Relaxed surfaces of BaSn2O5 (P-1)

Miller indices refer to the conventional cell with roughly a = 5.5 Å, b = 8.6 Å, c = 7.0 Å, alpha = 57.2°, beta = 106.7°, gamma = 108.9°. A slab's termination, or an adsorbate's site, needn't be the most stable one. Unless it was free, the lattice is the bulk crystal's, which may come from another functional.

A (001) slab (4 Ba, 20 O and 8 Sn atoms), relaxed in r2SCAN:
32
Lattice="5.4256 0 0 -2.6418 8.0389 0 0 0 27.1058" pbc="T T F"
Ba 0.068 0.003 8.178
O 0.654 8.03 9.334
O 1.043 1.84 9.393
O 3.603 3.229 9.493
O 0.932 4.883 9.513
O -1.71 6.257 9.519
Sn 0.005 3.218 10.444
Sn 2.726 1.575 10.579
Sn 2.729 4.829 10.566
Sn 0.039 6.489 10.588
O 4.48 1.839 11.593
O 1.775 3.21 11.592
O -0.877 4.82 11.606
O 2.106 0.02 11.765
O 1.711 6.131 11.77
Ba 5.309 0.042 13.208
Ba 0.678 4.433 13.898
O 3.881 4.455 15.341
O 1.635 6.383 15.335
O 4.212 1.265 15.514
O 1.507 2.637 15.513
O -1.203 7.694 15.499
Sn 3.261 2.9 16.527
Sn 3.307 6.025 16.518
Sn 0.617 7.685 16.54
Sn 0.557 1.257 16.661
O 2.385 1.246 17.613
O -0.37 6.258 17.587
O 2.414 7.631 17.593
O -0.481 2.635 17.713
O 2.692 4.485 17.772
Ba 0.494 4.472 18.928

A (001) slab (6 Ba, 30 O and 12 Sn atoms), relaxed in r2SCAN with the first 18 atoms held:
48
Lattice="5.4256 0 0 -2.6418 8.0389 0 0 0 33.1225" pbc="T T F"
Ba 5.315 0.038 13.189
Ba 0.673 4.437 13.917
O 1.659 6.394 15.321
O 3.892 4.468 15.358
O 4.189 1.286 15.511
O 1.5 2.642 15.53
O -1.247 7.717 15.498
Sn 3.251 2.931 16.55
Sn 0.588 7.672 16.467
Sn 3.298 6.019 16.573
Sn 0.536 1.279 16.655
O 2.371 1.233 17.625
O -0.376 6.308 17.592
O 2.361 7.664 17.612
O -0.535 2.556 17.801
O 2.658 4.483 17.765
Ba 0.451 4.513 19.206
Ba 3.877 0.874 19.933
Ba 0.068 0.005 8.177
O 0.655 8.031 9.333
O 1.044 1.84 9.395
O 3.604 3.232 9.491
O 0.933 4.883 9.51
O -1.71 6.26 9.521
Sn 0.007 3.221 10.445
Sn 2.728 1.577 10.578
Sn 2.731 4.829 10.566
Sn 0.041 6.489 10.586
O 4.481 1.842 11.59
O 1.776 3.211 11.593
O -0.876 4.823 11.606
O 2.115 0.021 11.766
O 1.711 6.129 11.768
O 1.651 0.891 21.357
O -0.587 2.822 21.355
O 2 4.128 21.517
O -0.652 5.74 21.53
O 2.069 7.108 21.532
Sn 1.083 2.462 22.537
Sn -1.604 7.373 22.545
Sn 3.819 4.121 22.557
Sn 1.117 5.729 22.678
O 2.834 2.691 23.602
O 0.191 4.067 23.613
O 2.946 5.718 23.631
O 0.08 7.11 23.728
O 0.469 0.92 23.79
Ba 3.697 0.907 24.945
